Relaxed point defects in CsC2N5 (C2/c)

Each is one defect in a periodic cell, named by the atoms that it adds and removes. Nearby atoms may have rearranged, and its site needn't be the most stable one. Unless it was free, the lattice is the bulk crystal's, which may come from another functional.

One interstitial Ca atom (C16CaCs8N40, net moment 2 μB), relaxed in r2SCAN with the lattice free:
65
Lattice="6.9661 4.2063 -6.4577 5.6308 15.0937 -6.0342 1.219 0.3728 13.3317" pbc="T T T"
N 11.911 17.768 -10.188
N 9.738 14.13 -8.432
N 9.936 15.41 -8.14
N 8.081 8.998 -7.572
N 11.012 15.545 -7.381
N 8.501 14.067 -5.194
N 5.091 9.127 -4.954
Cs 6.039 5.914 -4.855
C 8.737 15.275 -4.672
N 9.399 13.257 -4.632
N 6.214 9.147 -4.254
C 5.381 11.077 -4.216
N 11.695 18.209 -3.999
C 5.162 12.446 -3.938
N 6.427 10.366 -3.771
N 10.15 13.935 -3.789
N 9.763 15.213 -3.795
N 7.782 5.632 -1.714
N 7.388 4.384 -1.519
Cs 4.193 3.45 -1.449
C 3.781 9.297 -1.351
N 4.22 6.768 -1.296
C 3.997 7.902 -1.344
Cs 7.702 8.862 -1.238
N 8.275 15.377 -0.992
C 7.196 14.588 -0.926
N 11.282 17.152 -0.777
N 4.585 10.151 -0.695
C 7.296 13.193 -0.736
Cs 11.287 13.803 -0.747
N 7.432 12.055 -0.594
C 11.484 18.266 -0.289
C 2.341 1.411 1.101
N 6.404 7.644 1.407
C 6.539 6.506 1.549
N 9.251 9.546 1.505
N 2.549 2.53 1.575
Cs 2.549 5.888 1.556
C 6.638 5.111 1.738
N 5.558 4.321 1.796
Cs 6.133 10.837 2.051
N 9.617 12.93 2.104
C 10.055 10.4 2.161
C 9.839 11.795 2.153
N 6.445 15.314 2.337
Cs 9.642 16.247 2.262
N 6.05 14.066 2.528
Ca 4.1 2.298 3.418
N 4.072 4.475 4.601
N 3.692 5.755 4.596
N 7.41 9.333 4.582
N 2.138 1.489 4.805
C 8.677 7.255 4.752
C 8.457 8.624 5.027
N 7.624 10.554 5.062
N 4.445 6.429 5.44
C 5.096 4.407 5.479
Cs 7.792 13.786 5.667
N 8.746 10.575 5.763
N 5.338 5.613 6.003
N 2.823 4.152 8.192
N 5.757 10.704 8.383
N 3.899 4.287 8.952
N 4.096 5.567 9.244
N 1.929 1.932 11.006
